Relaxed structures from a DFT study of these cases:
- rutile TiO2 with 1 La for Ti and 1 Cl for O in 8 formula units; lowest arrangement found, stress-free
- anatase TiO2 with 1 La for Ti and 1 Cl for O in 8 formula units; lowest arrangement found, stress-free
- α-PbO2-type TiO2 with 1 La for Ti and 1 Cl for O in 8 formula units; lowest arrangement found, stress-free

They can include metastable forms, forms that only their symmetry keeps from distorting, and reference structures, such as a clean host or a free molecule. Many lattices were held, and may come from another functional. Learned potentials proposed many of the starting structures, and made any amorphous part.

A crystal, started in the rutile structure (LaTi7O15Cl), loosely relaxed in PBEsol with the lattice free:
{"group": "Cm", "cell": {"a": 14.219, "b": 6.398, "c": 7.466, "beta": 119.55}, "sites": [["Cl", "2a", 0.2467, 0.5, 0.4255], ["La", "2a", 0.2531, 0, 0.2636], ["O", "2a", 0.0029, 0, 0.6659], ["O", "2a", 0.0348, 0, 0.3516], ["O", "2a", 0.2566, 0, 0.5883], ["O", "2a", 0.2585, 0, 0.9312], ["O", "2a", 0.2781, 0.5, 0.0798], ["O", "2a", 0.4917, 0, 0.7809], ["O", "2a", 0.4966, 0, 0.1367], ["O", "4b", 0.1009, 0.2018, 0.0504], ["O", "4b", 0.1415, 0.3077, 0.6668], ["O", "4b", 0.376, 0.3088, 0.8617], ["O", "4b", 0.4144, 0.2026, 0.3966], ["Ti", "2a", 0.0163, 0.5, 0.5639], ["Ti", "2a", 0.0971, 0.5, 0.0689], ["Ti", "2a", 0.1406, 0, 0.6361], ["Ti", "2a", 0.2631, 0.5, 0.8238], ["Ti", "2a", 0.3669, 0, 0.874], ["Ti", "2a", 0.4104, 0.5, 0.3528], ["Ti", "2a", 0.4945, 0.5, 0.898]]}

A crystal, started in the rutile structure (LaTi7O15Cl), relaxed in PBEsol with the lattice free:
{"group": "Imm2", "cell": {"a": 6.431, "b": 12.151, "c": 7.405}, "sites": [["Cl", "2b", 0, 0.5, 0.6974], ["La", "2a", 0, 0, 0.0456], ["O", "2a", 0, 0, 0.3584], ["O", "2a", 0, 0, 0.6959], ["O", "2b", 0, 0.5, 0.3218], ["O", "4d", 0, 0.2254, 0.3288], ["O", "4d", 0, 0.255, 0.676], ["O", "8e", 0.1904, 0.3807, 0.019], ["O", "8e", 0.1998, 0.1559, 0.9718], ["Ti", "2b", 0, 0.5, 0.0725], ["Ti", "4d", 0, 0.1153, 0.5263], ["Ti", "4d", 0, 0.2633, 0.9255], ["Ti", "4d", 0, 0.347, 0.4541]]}

A crystal, started in the rutile structure (LaTi7O15Cl), relaxed in r2SCAN+rVV10 with the lattice free:
{"group": "Imm2", "cell": {"a": 6.426, "b": 12.215, "c": 7.374}, "sites": [["Cl", "2b", 0, 0.5, 0.6978], ["La", "2a", 0, 0, 0.0472], ["O", "2a", 0, 0, 0.3607], ["O", "2a", 0, 0, 0.6975], ["O", "2b", 0, 0.5, 0.3206], ["O", "4d", 0, 0.2247, 0.326], ["O", "4d", 0, 0.2551, 0.676], ["O", "8e", 0.1907, 0.3804, 0.0208], ["O", "8e", 0.2005, 0.156, 0.9704], ["Ti", "2b", 0, 0.5, 0.0714], ["Ti", "4d", 0, 0.1153, 0.5281], ["Ti", "4d", 0, 0.2631, 0.9268], ["Ti", "4d", 0, 0.3459, 0.4513]]}

A crystal, started in the rutile structure (LaTi7O15Cl), relaxed in LDA with the lattice free:
{"group": "Imm2", "cell": {"a": 6.381, "b": 12.085, "c": 7.279}, "sites": [["Cl", "2b", 0, 0.5, 0.6991], ["La", "2a", 0, 0, 0.044], ["O", "2a", 0, 0, 0.3582], ["O", "2a", 0, 0, 0.6979], ["O", "2b", 0, 0.5, 0.3231], ["O", "4d", 0, 0.2247, 0.3253], ["O", "4d", 0, 0.2554, 0.6757], ["O", "8e", 0.1909, 0.3806, 0.0203], ["O", "8e", 0.2006, 0.1561, 0.9718], ["Ti", "2b", 0, 0.5, 0.0706], ["Ti", "4d", 0, 0.1158, 0.5266], ["Ti", "4d", 0, 0.2635, 0.9278], ["Ti", "4d", 0, 0.3472, 0.4521]]}

A crystal, started in the columbite structure (1 Cl, 1 La, 15 O and 7 Ti atoms), loosely relaxed in PBEsol with the lattice free:
24
Lattice="-0.0926 -0.0654 4.999 5.5364 6.5781 -0.1603 -4.3485 5.6052 0.011" pbc="T T T"
O -1.212 1.847 0.308
O 4.209 5.666 0.26
O -0.214 5.755 0.268
O -0.37 8.48 0.325
La -1.73 4.134 0.893
Ti 2.95 4.557 1.003
Ti -0.345 0.497 1.224
Ti 0.875 7.193 1.19
Cl 1.392 2.362 2.03
O 1.728 5.502 1.977
O 2.093 8.219 2.006
O -3.53 4.818 2.214
O -0.386 9.737 2.733
O -0.276 6.963 2.802
O 4.323 7.02 2.763
O -0.763 4.17 3.145
Ti 0.463 5.286 3.645
Ti -1.163 8.402 3.623
Ti 1.119 11.093 3.584
Ti 2.921 7.992 3.708
O 2.147 9.649 4.171
O 1.865 4.053 4.472
O 1.806 6.878 4.544
O -3.505 5.654 4.846

A crystal, started in the columbite structure (1 Cl, 1 La, 15 O and 7 Ti atoms), relaxed in PBEsol with the lattice free:
24
Lattice="-0.127 -0.0001 4.9994 4.6327 5.4547 -0.1144 -5.1316 5.8561 0.1098" pbc="T T T"
O -0.848 5.406 0.274
O -1.331 2.039 0.421
O 3.412 4.754 0.433
O -1.908 7.921 0.403
Ti -0.132 7.175 0.612
La -2.594 4.263 1.217
Ti -0.255 0.869 1.27
Ti 2.16 3.677 1.364
O 1.043 7.631 1.953
O 1.08 1.993 2.155
O 0.917 4.695 2.189
O -4.38 5.127 2.457
O 3.384 6.128 2.839
Cl -1.501 6.463 2.76
O -2.034 9.18 3.057
O -1.565 3.588 3.313
Ti 2.248 7.324 3.504
Ti -0.074 4.662 3.794
Ti -0.678 10.236 3.825
Ti -3.286 7.754 4.008
O 0.964 6.316 4.377
O 0.308 8.82 4.603
O 0.949 3.342 4.675
O -4.227 6.293 4.879

A crystal, started in the columbite structure (1 Cl, 1 La, 15 O and 7 Ti atoms), loosely relaxed in r2SCAN+rVV10 with the lattice free:
24
Lattice="-0.125 -0.0072 5.0104 4.6439 5.4729 -0.1203 -5.1141 5.8499 0.1002" pbc="T T T"
O -0.828 5.42 0.261
O -1.322 2.044 0.429
O 3.423 4.773 0.428
O -1.888 7.936 0.394
Ti -0.111 7.182 0.598
La -2.565 4.259 1.203
Ti -0.259 0.872 1.279
Ti 2.176 3.687 1.356
O 1.054 7.638 1.949
O 1.074 2.001 2.169
O 0.922 4.702 2.18
O -4.365 5.117 2.458
O 3.391 6.145 2.841
Cl -1.488 6.467 2.765
O -2.009 9.188 3.044
O -1.552 3.581 3.327
Ti 2.25 7.339 3.503
Ti -0.052 4.656 3.793
Ti -0.655 10.232 3.813
Ti -3.271 7.734 4.005
O 0.998 6.304 4.387
O 0.344 8.811 4.581
O 0.957 3.338 4.684
O -4.203 6.285 4.882

A crystal, started in the columbite structure (1 Cl, 1 La, 15 O and 7 Ti atoms), loosely relaxed in LDA with the lattice free:
24
Lattice="-0.1208 0.0001 4.9515 4.6114 5.4217 -0.108 -5.0531 5.7741 0.1046" pbc="T T T"
O -0.833 5.367 0.26
O -1.318 2.017 0.429
O 3.409 4.723 0.421
O -1.855 7.851 0.409
Ti -0.096 7.098 0.619
La -2.534 4.198 1.189
Ti -0.236 0.855 1.273
Ti 2.164 3.65 1.334
O 1.07 7.562 1.956
O 1.079 1.987 2.132
O 0.916 4.668 2.149
O -4.306 5.063 2.418
Cl -1.446 6.402 2.724
O 3.385 6.076 2.827
O -1.969 9.079 3.025
O -1.541 3.553 3.298
Ti 2.246 7.271 3.488
Ti -0.05 4.622 3.748
Ti -0.629 10.131 3.788
Ti -3.212 7.65 3.964
O 0.999 6.232 4.356
O 0.358 8.709 4.549
O 0.952 3.309 4.633
O -4.135 6.2 4.829
